Relaxed structures: amorphous SiO2/HfO2 with an oxide layer of 75% Li and 25% Ti

Each slab has the added oxide between SiO2 below and HfO2 above. Learned potentials melted, quenched and relaxed it. DFT then relaxed only its middle, for up to 12 steps.

A slab (Hf24Li6O103Si24Ti2), relaxed in r2SCAN:
159
Lattice="10.5 0 0 0 10.5 0 0 0 28" pbc="T T F"
O 4.816 9.271 5.347
O 5.303 1.534 5.473
O 2.946 6.941 5.57
O 7.318 10.379 5.558
O 1.127 8.597 5.661
O 5.71 4.229 5.774
Si 5.718 0.02 5.921
O 1.994 0.681 5.991
O 0.053 6.23 6.138
O 5.503 6.865 6.055
Si 4.252 7.87 6.063
O 3.381 3.003 6.321
O 7.854 5.862 6.273
Si 1.434 7.113 6.256
O 9.991 10.393 6.264
O 0.699 2.908 6.431
Si 5.011 2.874 6.356
O 8.59 2.023 6.548
Si 1.025 9.971 6.49
Si 8.499 0.38 6.57
Si 6.28 5.552 6.562
Si 2.096 2.129 6.747
Si 9.253 5.872 7.105
Si 9.8 2.844 7.278
O 5.594 0.103 7.544
O 3.852 8.416 7.53
O 9.397 4.352 7.644
O 5.571 2.79 7.9
O 1.685 7.072 7.876
O 1.512 9.627 8.02
O 8.112 10.235 8.014
O 6.005 5.307 8.163
O 2.183 1.842 8.351
O 9.069 6.907 8.369
Si 2.499 8.381 8.411
O 10.091 1.973 8.614
Si 6.66 10.375 8.726
Si 5.738 3.947 9.039
Si 0.956 1.71 9.426
O 6.326 9.004 9.437
O 6.766 1.076 9.809
O 4.367 3.964 9.895
Li 0.963 4.969 9.916
Si 9.086 7.314 9.936
O 6.977 3.633 10.042
O 2.935 8.318 9.959
O 9.754 8.782 9.953
O 0.91 0.375 10.321
O 0.947 3.042 10.373
O 7.684 7.287 10.73
O 9.95 6.166 10.771
Si 7.11 2.225 10.897
O 2.473 5.434 10.868
Li 1.919 7.111 10.999
Si 6.607 8.535 10.974
Si 0.087 9.643 11.061
Si 3.627 4.435 11.29
O 5.233 7.693 11.281
Si 3.857 8.611 11.387
O 8.619 2.178 11.519
O 4.034 10.159 11.62
O 0.965 8.563 11.808
Si 1.108 3.191 12
O 6.957 9.617 12.031
O 6.066 2.179 12.122
O 2.74 3.196 12.108
Li 6.369 5.917 12.135
O 9.616 10.324 12.134
Li 5.625 0.27 12.448
Li 3.273 1.116 12.436
O 0.231 4.446 12.446
O 4.834 4.663 12.356
Si 9.723 5.705 12.374
O 3.132 7.787 12.563
Si 9.423 1.328 12.656
O 0.467 1.926 12.767
O 8.268 5.559 13.042
O 10.323 6.83 13.384
Ti 1.545 7.768 13.509
Ti 5.226 3.129 13.595
O 4.204 1.796 13.973
O 8.716 1.271 14.092
O 2.133 6.168 14.353
O 8.189 8.439 14.546
O 1.174 9.034 14.624
O 6.591 3.195 14.839
O 4.202 4.405 14.992
Hf 8.866 6.672 14.959
Si 2.675 4.991 15.221
Hf 8.366 10.189 15.27
Li 2.935 1.736 15.382
O 1.728 3.677 15.426
O 9.601 4.775 15.736
O 7.293 5.933 16.106
Hf 7.842 3.855 16.171
O 2.349 0.272 16.442
O 10.121 7.418 16.363
O 6.768 10.264 16.363
O 3.013 8.16 16.62
O 9.883 10.294 16.561
Hf 1.267 9.069 16.659
O 2.932 5.439 16.82
Hf 0.455 3.813 17.006
Hf 4.609 4.089 17.011
O 9.195 2.617 17.161
O 3.838 2.415 17.288
O 6.48 4.011 17.581
O 1.12 2.278 18.075
Hf 6.663 6.242 18.148
Hf 3.223 7.027 18.142
O 5.246 7.781 18.076
Hf 6.442 9.504 18.129
Hf 2.88 0.954 18.185
Hf 9.908 0.992 18.22
O 7.896 7.873 18.181
Hf 9.892 6.846 18.308
O 0.649 5.167 18.414
O 1.239 7.742 18.402
O 4.641 5.363 18.644
O 8.403 5.366 18.708
O 1.102 10.33 18.685
O 4.631 10.395 18.681
O 8.174 0.021 18.755
O 2.926 1.227 20.344
O 6.422 1.224 20.345
O 9.926 1.223 20.35
O 2.928 6.477 20.351
O 6.424 6.473 20.354
O 9.923 6.473 20.354
O 6.422 3.949 20.545
O 9.927 3.946 20.545
O 2.921 3.95 20.546
O 2.922 9.202 20.549
O 6.425 9.196 20.544
O 9.923 9.197 20.541
Hf 1.173 5.062 20.838
Hf 4.672 5.064 20.839
Hf 8.175 5.063 20.836
Hf 1.172 10.313 20.831
Hf 4.675 10.311 20.832
Hf 8.173 10.312 20.831
Hf 2.923 2.474 21.931
Hf 6.421 2.476 21.929
Hf 9.924 2.477 21.932
Hf 2.923 7.727 21.936
Hf 6.424 7.725 21.936
Hf 9.924 7.729 21.933
O 1.181 1.181 22.304
O 4.675 1.181 22.303
O 8.166 1.184 22.301
O 1.18 6.434 22.308
O 4.674 6.431 22.313
O 8.175 6.433 22.309
O 1.171 3.621 22.364
O 4.669 3.621 22.36
O 8.175 3.623 22.356
O 1.169 8.874 22.358
O 4.675 8.871 22.357
O 8.174 8.875 22.357

A slab (Hf24Li6O103Si24Ti2), relaxed in r2SCAN:
159
Lattice="10.5 0 0 0 10.5 0 0 0 28" pbc="T T F"
O 3.835 1.949 5.346
O 5.42 7.312 5.345
O 4.566 9.791 5.428
O 7.179 9.641 5.506
O 4.214 4.76 5.593
O 2.009 0.063 5.779
O 0.617 8.298 5.836
O 9.753 10.49 5.838
O 2.869 7.014 5.883
Si 5.799 8.831 5.911
Si 3.579 0.453 5.989
O 0.619 5.64 5.972
Si 4.319 6.324 6.088
O 7.817 1.751 6.195
Si 3.627 3.347 6.192
Si 8.202 0.136 6.318
Si 0.658 9.84 6.334
O 2.006 3.444 6.369
Si 1.352 7.005 6.432
O 9.778 3.491 6.48
Si 0.667 4.243 6.802
Si 8.435 2.931 7.18
O 5.976 8.555 7.504
O 3.978 0.544 7.567
O 4.425 3.103 7.587
O 7.401 4.099 7.703
O 4.625 6.351 7.691
O 0.725 9.852 7.943
O 8.092 10.269 7.912
O 1.272 7.04 8.066
Si 4.677 1.736 8.426
O 0.771 4.534 8.4
O 8.822 2.155 8.547
Si 5.634 7.336 8.517
O 6.238 1.427 8.75
Si 7.788 0.97 8.961
O 6.863 6.361 8.966
Si 6.846 4.753 9.115
Si 1.376 5.838 9.194
O 4.761 8.174 9.542
Si 0.789 10.21 9.533
O 5.353 4.58 9.824
O 2.876 5.55 9.849
O 4.045 1.541 9.94
O 2.364 10.014 9.965
O 0.257 1.077 10.064
O 7.94 4.303 10.203
O 7.839 0.349 10.442
O 0.03 8.981 10.37
O 0.44 6.093 10.467
Si 4.198 5.295 10.76
Si 3.364 0.373 10.867
Si 5.022 8.319 11.097
Li 10.058 2.041 11.383
O 6.615 8.551 11.427
O 4.685 6.747 11.532
O 4.281 9.661 11.573
Si 7.47 9.954 11.724
Si 8.061 4.355 11.808
Si 10.337 8.992 11.96
O 3.96 4.306 12.051
Si 0.206 6.017 12.077
O 2.811 1.126 12.194
O 9.209 5.387 12.25
O 8.421 2.837 12.297
O 8.844 9.454 12.401
O 6.68 4.808 12.502
Li 1.861 3.554 12.643
O 0.085 7.546 12.632
Li 6.516 6.687 12.749
O 6.662 0.35 12.781
O 0.9 9.907 12.785
O 1.339 5.291 12.904
O 0.579 2.174 12.975
Si 1.493 0.908 13.159
Ti 5.056 4.248 13.561
Ti 7.823 2.503 14.012
O 6.022 2.767 14.066
O 5.301 6.004 14.148
Li 2.44 5.883 14.232
O 5.765 8.495 14.192
Li 1.781 9.08 14.499
Hf 6.089 10.402 14.645
O 1.91 0.561 14.697
O 3.66 4.165 14.914
Si 4.886 7.347 14.896
O 7.964 0.911 15.024
O 8.573 3.74 15.043
O 3.289 7.697 14.982
O 4.443 0.617 15.254
Hf 2.87 0.707 16.439
O 5.173 7.182 16.499
O 1.683 2.577 16.614
O 6.683 9.768 16.598
O 1.731 9.293 16.661
O 6.85 2.613 16.841
Hf 3.124 4.035 16.801
O 7.54 5.94 16.905
O 2.261 5.966 16.908
Hf 8.319 4.133 16.971
Hf 8.027 0.804 17.052
Hf 3.245 7.88 17.187
Li 8.395 7.69 17.315
O 3.998 2.189 17.494
O 4.016 9.799 17.553
O 9.389 10.033 17.577
O 10.136 4.558 17.735
O 9.262 2.257 17.75
O 4.741 4.578 17.91
O 10.111 7.51 17.946
Hf 6.036 6.154 18.238
Hf 0.627 2.605 18.306
Hf 0.805 6.026 18.348
Hf 0.538 9.332 18.279
Hf 5.675 2.745 18.379
Hf 5.769 9.334 18.376
O 1.526 0.756 18.667
O 4.598 7.622 18.743
O 6.748 0.774 18.775
O 1.933 4.167 18.837
O 7.164 7.851 18.812
O 7.116 4.279 18.853
O 1.962 7.785 18.858
O 0.662 2.511 20.473
O 5.908 2.527 20.472
O 0.666 6.014 20.474
O 5.911 6.017 20.472
O 0.659 9.52 20.467
O 5.909 9.514 20.464
O 3.186 2.521 20.671
O 8.436 2.52 20.666
O 3.189 6.018 20.667
O 8.441 6.015 20.661
O 3.186 9.519 20.66
O 8.433 9.516 20.671
Hf 2.071 0.768 20.953
Hf 7.324 0.769 20.953
Hf 2.073 4.269 20.959
Hf 7.32 4.269 20.956
Hf 2.074 7.769 20.951
Hf 7.322 7.764 20.953
Hf 4.657 9.518 22.048
Hf 4.657 2.52 22.057
Hf 9.907 2.516 22.055
Hf 4.659 6.019 22.057
Hf 9.906 6.015 22.054
Hf 9.909 9.515 22.052
O 0.7 0.764 22.427
O 5.949 0.77 22.42
O 0.7 4.264 22.429
O 5.951 4.272 22.431
O 0.701 7.771 22.421
O 5.951 7.769 22.424
O 3.51 0.767 22.479
O 8.76 0.769 22.48
O 3.51 4.272 22.488
O 8.759 4.269 22.483
O 3.51 7.772 22.478
O 8.76 7.762 22.48

A slab (Hf24Li6O103Si24Ti2), relaxed in r2SCAN:
159
Lattice="10.5 0 0 0 10.5 0 0 0 28" pbc="T T F"
O 3.696 0.195 5.394
O 1.957 2.213 5.432
O 0.95 10.071 5.481
O 6.264 9.827 5.594
O 7.103 7.134 5.768
O 8.821 9.131 5.777
Si 2.177 0.62 5.854
O 6.562 4.452 5.862
O 1.336 4.87 5.948
O 9.173 5.46 5.858
O 0.394 7.495 6.109
O 3.919 3.954 6.207
Si 7.304 8.705 6.222
Si 5.102 0.3 6.251
Si 2.313 3.588 6.298
Si 7.601 5.665 6.305
Si 10.387 9.056 6.265
O 5.554 1.892 6.37
Si 0.138 5.901 6.459
Si 5.445 3.518 6.665
O 2.238 0.575 7.463
O 4.855 10.169 7.735
O 2.057 3.175 7.846
O 6.982 8.707 7.836
O 10.259 9.547 7.808
O 7.612 5.646 7.927
O 0.058 5.784 8.073
O 5.776 3.847 8.255
Si 1.889 1.726 8.53
O 4.657 7.613 8.64
Si 5.565 8.991 8.601
O 0.335 1.472 8.927
Si 6.919 4.729 9.058
Si 10.296 10.442 9.136
O 2.886 5.726 9.16
Si 1.207 5.958 9.308
Si 4.316 6.386 9.708
O 2.85 1.569 9.79
O 0.985 7.437 9.767
O 8.839 10.279 9.834
O 5.73 5.597 9.868
O 8.09 4.479 10.07
O 5.876 9.382 10.116
Li 9.828 7.816 10.395
O 0.842 9.973 10.361
O 0.659 4.915 10.454
O 8.193 2.107 10.608
Li 2.138 8.383 10.674
Si 8.487 0.649 11.175
O 4.003 6.902 11.259
Si 3.197 1.457 11.357
Si 8.045 3.517 11.362
O 4.541 0.59 11.503
Si 5.743 10.041 11.578
O 3.572 2.941 11.877
O 7.188 0.161 11.96
Si 0.234 4.706 11.992
O 10.178 8.583 12.027
Si 0.548 10.185 12.037
O 9.763 0.696 12.167
O 1.97 0.767 12.215
O 6.694 3.607 12.194
O 9.338 3.904 12.228
O 1.261 3.696 12.676
O 2.058 7.539 12.662
O 5.505 8.98 12.727
O 10.456 6.091 12.843
Si 3.474 6.755 12.815
Si 2.807 3.624 13.128
Si 0.53 7.847 13.231
O 3.192 5.219 13.284
O 0.98 9.589 13.562
Ti 6.642 3.968 14.018
O 4.274 7.387 14.085
Si 4.986 8.898 14.283
O 2.939 2.587 14.375
O 7.757 5.35 14.375
O 3.866 10.039 14.532
O 4.996 3.962 14.692
Hf 2.02 0.498 14.752
Li 9.132 1.687 14.814
O 0.064 7.517 14.756
O 7.39 2.599 14.87
Hf 9.65 5.582 14.914
O 0.418 1.688 15.088
O 0.793 4.576 15.255
O 6.245 9.03 15.317
Li 2.446 5.548 15.363
Li 6.886 0.389 15.456
Hf 4.165 2.848 16.17
O 1.549 9.7 16.25
O 8.541 1.073 16.513
O 5.637 1.387 16.56
O 2.518 1.528 16.57
Hf 0.797 3.002 16.588
O 9.22 3.804 16.57
O 9.278 6.508 16.633
O 2.1 6.908 16.69
O 5.872 6.902 16.745
O 9.009 8.985 16.814
O 2.751 4.126 16.911
Hf 0.392 8.105 16.91
Ti 7.278 8.1 16.996
Hf 7.423 2.755 17.051
O 5.547 3.883 17.224
Li 3.921 7.779 17.175
O 3.843 9.548 17.973
Hf 9.144 0.119 18.122
Hf 2.116 0.178 18.105
O 6.94 9.455 18.107
Hf 5.363 0.289 18.247
Hf 9.303 5.265 18.236
Hf 2.134 5.612 18.203
Hf 5.888 5.585 18.22
O 0.335 1.521 18.291
O 0.563 4.267 18.301
O 7.573 4.294 18.469
O 0.44 9.47 18.46
O 7.547 6.876 18.619
O 7.412 1.512 18.7
O 3.869 1.582 18.728
O 3.988 6.414 18.656
O 0.404 6.807 18.653
O 2.171 0.386 20.315
O 5.676 0.387 20.316
O 9.174 0.386 20.317
O 2.179 5.637 20.316
O 5.68 5.637 20.312
O 9.176 5.636 20.314
O 2.179 2.914 20.516
O 5.681 2.915 20.513
O 9.179 2.914 20.514
O 2.178 8.165 20.51
O 5.677 8.164 20.507
O 9.179 8.164 20.51
Hf 0.428 1.802 20.801
Hf 3.931 1.804 20.8
Hf 7.429 1.802 20.802
Hf 0.428 7.053 20.797
Hf 3.928 7.053 20.795
Hf 7.428 7.052 20.795
Hf 2.18 4.388 21.902
Hf 5.681 4.392 21.9
Hf 9.179 4.388 21.902
Hf 2.177 9.64 21.9
Hf 5.677 9.637 21.899
Hf 9.176 9.639 21.9
O 0.425 0.434 22.274
O 3.925 0.435 22.272
O 7.426 0.435 22.276
O 0.428 3.242 22.329
O 3.932 3.244 22.326
O 7.429 3.245 22.326
O 0.429 5.684 22.27
O 3.931 5.685 22.269
O 7.428 5.688 22.273
O 0.427 8.493 22.322
O 3.928 8.493 22.323
O 7.425 8.494 22.319

A slab (Hf24Li6O103Si24Ti2), relaxed in r2SCAN:
159
Lattice="10.5 0 0 0 10.5 0 0 0 28" pbc="T T F"
O 8.274 3.358 5.371
O 6.327 1.685 5.453
O 5.627 4.313 5.687
O 10.084 5.055 5.78
O 4.597 10.316 5.813
O 1.891 0.118 5.912
Si 6.782 3.162 5.943
O 0.167 2.249 6.086
Si 9.652 3.538 6.227
O 1.067 7.062 6.233
O 9.786 10.264 6.212
O 9.02 7.674 6.253
O 7.184 9.766 6.315
Si 5.993 0.391 6.38
O 3.303 5.57 6.528
O 3.271 8.268 6.452
Si 3.222 9.884 6.533
Si 0.534 0.724 6.615
Si 10.114 6.482 6.591
Si 8.67 9.215 6.743
Si 2.508 6.942 6.945
Si 4.653 4.762 6.952
O 6.888 3.154 7.571
O 4.352 3.371 7.789
O 9.363 3.619 7.81
O 5.704 0.952 7.904
O 5.41 5.811 7.918
O 3.261 10.345 8.085
O 0.81 0.624 8.244
O 9.987 6.098 8.183
Si 5.638 2.513 8.377
O 8.748 9.251 8.365
O 2.224 7.022 8.537
Si 9.175 4.836 8.849
O 6.569 7.898 8.863
Si 2.168 0.381 9.134
O 2.154 4.48 9.132
O 7.698 5.417 9.113
Si 6.348 6.304 9.118
Si 7.616 9.04 9.525
O 2.708 1.849 9.641
Si 2.017 5.984 9.736
O 5.856 2.348 9.959
O 6.886 10.398 9.986
Si 2.56 3.315 10.226
O 1.907 9.798 10.246
O 9.578 4.234 10.3
O 5.747 5.933 10.59
O 3.277 6.456 10.654
Li 3.148 8.481 10.703
Li 0.182 9.566 10.662
O 0.798 5.98 10.793
O 8.495 8.671 10.825
Si 6.055 0.989 10.857
O 3.925 3.916 10.891
O 4.64 0.278 11.24
O 1.361 3.384 11.316
Si 4.377 5.427 11.286
Si 0.213 4.554 11.405
O 6.756 1.454 12.245
O 4.149 8.474 12.434
Si 8.968 8.527 12.398
O 10.371 9.371 12.485
Si 4.142 10.083 12.65
O 8.976 6.98 12.695
O 4.305 5.614 12.872
O 2.638 0.069 12.998
O 10.34 4.58 12.966
O 1.616 7.416 13.173
Li 7.544 6.167 13.531
O 8.025 9.264 13.566
Si 5.982 1.484 13.706
O 4.799 2.611 13.67
Li 10.462 6.538 13.654
Ti 3.271 7.276 13.687
O 5.183 0.056 13.8
Li 2.814 1.799 13.909
Hf 1.26 9.442 14.054
O 2.416 3.679 14.38
Hf 4.391 4.332 14.649
O 6.252 5.241 14.702
Hf 0.534 3.979 14.775
O 2.924 8.582 14.945
O 6.92 1.742 14.968
Si 8.457 8.73 15.039
O 10.112 8.52 15.113
O 1.284 0.616 15.221
O 3.526 6.144 15.232
O 7.915 7.202 15.235
O 9.958 2.433 15.46
O 0.166 5.73 15.572
Ti 6.962 5.924 16.24
Si 0.519 1.543 16.334
O 8.142 9.519 16.386
O 4.845 3.597 16.547
O 7.817 4.239 16.621
O 1.456 2.86 16.828
Hf 3.428 7.421 16.834
O 4.832 8.753 16.763
Hf 6.772 2.342 16.86
Hf 10.133 7.163 16.939
O 1.464 8.084 17.059
O 5.489 6.191 17.32
Li 3.56 2.002 17.413
O 0.113 0.518 17.538
O 5.369 1.167 17.552
O 8.28 6.499 17.688
O 8.083 1.407 17.936
O 2.969 5.645 17.939
O 2.923 0.39 18.018
O 0.081 5.721 18.231
Hf 4.755 4.601 18.337
Hf 4.816 9.928 18.291
Hf 8.406 10.026 18.296
Hf 1.481 4.247 18.367
Hf 8.657 4.659 18.434
Hf 1.486 9.668 18.372
O 10.024 8.685 18.718
O 6.653 3.703 18.797
O 3.244 3.293 18.898
O 10.156 3.357 18.887
O 3.234 8.483 18.867
O 6.699 9.13 18.85
O 1.426 4.611 20.496
O 4.927 4.615 20.498
O 8.418 4.615 20.498
O 1.425 9.86 20.491
O 4.927 9.864 20.493
O 8.417 9.864 20.493
O 1.429 2.085 20.687
O 4.931 2.087 20.693
O 8.428 2.088 20.691
O 1.428 7.334 20.689
O 4.928 7.336 20.693
O 8.427 7.337 20.691
Hf 3.179 3.2 20.978
Hf 6.678 3.205 20.982
Hf 10.179 3.2 20.979
Hf 3.18 8.449 20.976
Hf 10.179 8.448 20.975
Hf 6.678 8.454 20.979
Hf 1.429 0.613 22.074
Hf 4.929 0.614 22.078
Hf 8.427 0.615 22.077
Hf 1.428 5.863 22.079
Hf 4.929 5.864 22.083
Hf 8.427 5.865 22.082
O 10.177 4.569 22.45
O 3.178 9.818 22.447
O 10.176 9.819 22.444
O 3.178 1.759 22.504
O 6.679 1.762 22.505
O 10.18 1.76 22.504
O 3.178 4.569 22.452
O 6.676 4.571 22.46
O 3.178 7.011 22.506
O 6.68 7.013 22.507
O 10.179 7.011 22.504
O 6.676 9.82 22.454

A slab (Hf24Li6O103Si24Ti2), relaxed in r2SCAN:
159
Lattice="10.5 0 0 0 10.5 0 0 0 28" pbc="T T F"
O 10.432 10.447 5.11
O 2.629 0.649 5.211
O 0.204 5.222 5.208
O 7.85 9.579 5.233
O 2.8 4.302 5.328
O 0.784 2.546 5.388
O 5.471 4.987 5.44
O 8.093 5.905 5.399
O 6.049 7.687 5.593
O 9.876 7.841 5.562
O 5.212 10.276 5.607
Si 1.084 0.961 5.692
Si 1.238 4.073 5.789
Si 9.383 9.387 5.803
O 4.524 2.376 5.923
Si 6.55 6.152 5.906
Si 9.622 6.257 5.909
Si 4.257 4.004 6.023
Si 6.425 9.243 5.991
Si 4.026 0.804 6.08
O 1.032 0.646 7.279
O 1.184 4.244 7.401
O 9.28 9.691 7.408
O 6.723 6.075 7.501
O 9.85 6.064 7.527
O 3.598 0.367 7.613
O 4.113 4.438 7.58
O 6.734 9.429 7.593
Si 2.177 0.593 8.402
O 7.815 1.216 8.447
Si 0.467 5.274 8.421
Si 8.024 10.09 8.357
O 4.193 6.963 8.525
O 5.628 2.714 8.727
Si 5.723 6.415 8.771
O 1.454 6.485 8.907
O 2.214 2.031 9.237
Si 4.527 3.949 9.191
Si 6.994 2.24 9.391
Si 2.971 6.437 9.491
O 1.784 9.967 9.486
O 7.896 3.579 9.637
O 10.311 4.477 9.662
O 5.649 5.083 9.696
O 6.37 7.558 9.715
O 8.334 9.199 9.733
O 3.181 4.868 9.778
Si 8.846 4.668 10.333
O 8.542 6.268 10.285
Si 7.793 7.76 10.391
O 6.909 1.27 10.711
O 4.201 2.955 10.678
Si 2.68 2.401 10.78
O 3.058 7.321 10.866
Si 1.292 10.425 10.984
O 10.421 0.716 11.121
Li 10.44 2.602 11.122
Li 8.893 10.199 11.41
O 2.499 0.934 11.515
O 1.682 3.425 11.604
O 9.093 3.988 11.832
O 1.233 9.041 11.852
O 7.83 8.123 11.959
Li 5.039 4.002 12.198
Si 2.493 8.056 12.19
Si 6.765 1.303 12.318
O 6.715 2.917 12.594
O 5.434 0.52 12.729
O 3.575 9.105 12.824
O 7.215 5.347 12.924
O 8.115 0.673 12.974
Si 7.948 3.908 13.037
Hf 1.83 4.694 13.22
O 1.946 6.869 13.185
Ti 8.123 6.907 13.372
O 3.618 4.187 13.6
O 9.748 6.22 13.639
Si 4.173 10.451 13.58
Li 1.345 1.438 13.941
O 3.211 1.201 14.025
O 9.507 8.892 14.223
O 1.076 3.26 14.32
O 8.565 3.395 14.43
Ti 9.075 0.103 14.55
O 7.271 7.109 14.919
Hf 0.316 7.427 14.96
O 4.655 9.868 14.999
O 5.793 2.805 15.144
Hf 3.909 2.859 15.231
Li 5.78 8.385 15.188
O 0.052 0.786 15.306
O 1.229 5.57 15.526
O 7.734 0.29 15.809
O 1.868 8.305 15.843
Hf 0.035 3.677 16.006
Hf 7.423 3.305 16.287
O 4.232 7.874 16.42
O 3.665 4.484 16.535
O 8.98 4.846 16.535
Hf 3.205 9.764 16.508
O 3.728 1.331 16.642
O 9.766 7.425 16.607
O 6.471 5.036 16.796
Hf 2.777 6.401 16.799
Hf 7.979 6.549 16.772
O 7.016 8.588 16.877
O 9.125 2.348 16.986
Si 7.782 10.003 17.235
O 1.143 2.767 17.33
Hf 0.153 1.071 17.783
O 6.2 2.682 17.812
O 9.284 10.007 17.813
O 1.652 10.232 17.992
Hf 5.425 7.999 18.089
Li 0.379 8.241 18.097
O 4.356 9.786 18.141
Hf 5.015 4.471 18.197
O 4.332 6.357 18.33
O 1.714 6.71 18.337
O 6.828 0.041 18.443
Hf 4.834 1.343 18.368
O 7.203 6.808 18.637
O 3.826 2.973 18.852
O 0.424 1.278 19.982
O 5.707 8.424 20.009
O 5.741 4.898 20.082
O 5.804 1.38 20.24
O 0.604 4.76 20.177
O 3.07 4.884 20.242
O 2.992 8.346 20.183
O 0.497 8.367 20.164
O 3.01 1.228 20.328
Hf 2.17 3.092 20.47
O 8.265 4.585 20.532
Hf 1.963 6.546 20.488
Hf 6.996 10.041 20.476
Hf 1.881 10.042 20.552
Hf 7.206 6.411 20.659
O 8.241 8.437 20.703
O 8.315 0.952 21.128
Hf 7.117 2.89 21.618
Hf 4.48 8.319 21.597
Hf 9.844 4.77 21.716
Hf 4.531 1.133 21.85
Hf 10.076 1.433 21.849
Hf 4.599 5.02 21.751
Hf 9.902 8.112 21.754
O 3.756 3.097 21.92
O 0.84 3.096 21.995
O 5.828 6.849 22.033
O 5.775 9.856 22.046
O 0.649 6.522 22.058
O 3.336 6.637 22.086
O 8.709 6.462 22.177
O 0.248 10.007 22.202
O 3.225 9.979 22.159
O 6.288 4.375 22.537
O 8.927 3.042 22.558
O 6.057 1.823 22.858

A slab (Hf24Li6O103Si24Ti2), relaxed in r2SCAN:
159
Lattice="10.5 0 0 0 10.5 0 0 0 28" pbc="T T F"
O 8.019 7.15 5.258
O 6.321 9.27 5.364
O 5.318 6.712 5.51
O 8.17 0.663 5.714
O 4.869 4.063 5.651
Si 6.573 7.713 5.837
O 5.598 1.404 5.886
O 0.346 6.641 5.906
O 3.066 2.214 6.064
Si 6.651 0.181 6.151
O 2.818 5.676 6.157
O 0.367 1.914 6.302
Si 4.449 5.534 6.251
Si 9.285 6.987 6.297
Si 4.62 2.615 6.383
O 8.524 3.012 6.483
Si 9.27 1.555 6.579
O 1.88 10.378 6.629
Si 1.857 1.486 6.861
Si 1.638 6.504 6.907
O 9.398 8.479 6.949
O 8.886 5.684 7.179
O 2.342 7.92 7.227
O 6.735 7.722 7.456
Si 8.494 4.187 7.596
O 6.513 10.289 7.749
O 4.791 5.529 7.846
O 9.37 0.597 7.902
Si 1.972 9.331 7.862
O 4.869 2.918 7.985
Si 9.541 9.507 8.205
O 7.057 4.287 8.296
O 2.27 1.735 8.449
O 1.124 5.967 8.374
O 9.59 3.572 8.624
Si 5.484 4.293 8.641
Si 6.81 8.898 8.566
O 0.569 9.319 8.699
O 3.149 9.835 8.854
O 8.329 9.039 9.175
Si 3.036 0.788 9.619
O 2.678 4.184 9.812
Si 1.613 5.355 9.849
Li 1.411 2.78 9.877
O 5.871 8.854 9.871
O 4.364 1.357 10.239
Si 9.367 3.971 10.221
O 5.513 4.349 10.249
O 8.185 5.036 10.532
Li 5.958 0.598 10.642
O 0.302 4.596 10.585
Li 3.985 3.205 10.747
O 1.869 0.952 10.777
O 2.002 6.613 10.767
O 8.955 2.583 10.909
Si 6.688 5.098 11.16
O 6.247 6.628 11.212
Si 5.604 8.092 11.311
O 9.981 0.244 11.435
O 4.024 8.114 11.496
O 1.537 9.008 11.59
Si 2.482 7.723 11.83
Si 1.049 0.022 11.873
O 7.429 0.629 12.01
Si 8.92 1.358 11.972
O 6.643 4.282 12.508
O 6.343 8.892 12.482
Si 7.131 10.055 13.285
O 1.207 0.442 13.393
O 9.203 1.871 13.442
O 2.429 7.225 13.351
O 5.321 2.722 14.04
O 8.525 9.675 14.017
Si 6.182 4.098 14.055
O 6.03 0.204 14.302
O 2.274 4.369 14.476
O 5.386 5.372 14.628
O 7.633 7.204 14.735
Hf 10.119 0.57 14.808
Ti 1.94 6.129 14.758
O 0.215 6.534 14.946
Si 5.257 1.443 15.035
Li 9.065 3.056 15.034
O 7.506 4.074 14.998
O 3.683 1.237 15.417
O 0.506 2.288 15.442
Hf 9.307 7.888 15.471
Li 2.116 9.066 15.474
O 0.259 9.309 15.493
Hf 2.308 2.784 15.702
Hf 6.928 5.855 15.945
O 8.751 1.166 16.172
O 2.814 6.821 16.231
O 5.929 1.702 16.473
O 8.818 6.052 16.849
O 8.481 9.076 17.026
O 2.701 4.276 17.118
O 5.819 7.065 17.216
O 2.63 9.649 17.196
Hf 7.343 0.526 17.343
O 5.65 4.552 17.258
Hf 4.08 5.903 17.526
O 2.177 1.773 17.635
O 5.523 9.893 17.581
Ti 3.804 0.491 17.79
O 0.239 7.397 18.603
O 7.417 2.02 18.654
Hf 9.285 5.77 18.731
O 4.29 2.152 18.796
Hf 2.441 3.334 18.846
Hf 5.958 3.354 18.797
Hf 5.987 8.325 18.764
Hf 2.144 8.614 18.803
Hf 9.314 8.865 18.848
O 3.922 7.469 18.856
O 7.916 7.347 19.11
O 0.478 4.545 19.23
O 3.99 4.712 19.312
O 7.65 4.65 19.316
O 0.542 9.903 19.315
O 7.536 9.928 19.279
Li 9.013 2.512 19.43
O 3.677 10.065 19.361
O 2.277 3.463 20.962
O 5.772 3.465 20.965
O 9.282 3.467 20.964
O 2.272 8.714 20.957
O 5.782 8.716 20.958
O 9.277 8.717 20.957
O 2.281 0.743 21.145
O 5.775 0.743 21.151
O 9.278 0.743 21.151
O 2.278 5.989 21.155
O 5.777 5.991 21.153
O 9.275 5.992 21.153
Hf 0.526 4.873 21.447
Hf 4.027 4.872 21.447
Hf 7.526 4.875 21.444
Hf 0.529 10.124 21.438
Hf 4.027 10.125 21.436
Hf 7.527 10.126 21.439
Hf 2.28 2.207 22.543
Hf 5.776 2.208 22.546
Hf 9.28 2.208 22.544
Hf 2.277 7.458 22.542
Hf 5.778 7.46 22.541
Hf 9.277 7.463 22.542
O 0.531 3.501 22.922
O 4.023 3.499 22.921
O 7.527 3.502 22.915
O 4.025 8.749 22.904
O 0.526 8.753 22.912
O 7.529 8.755 22.913
O 0.531 1.058 22.964
O 4.027 1.055 22.971
O 7.527 1.061 22.967
O 0.525 6.311 22.97
O 4.029 6.309 22.973
O 7.525 6.312 22.971
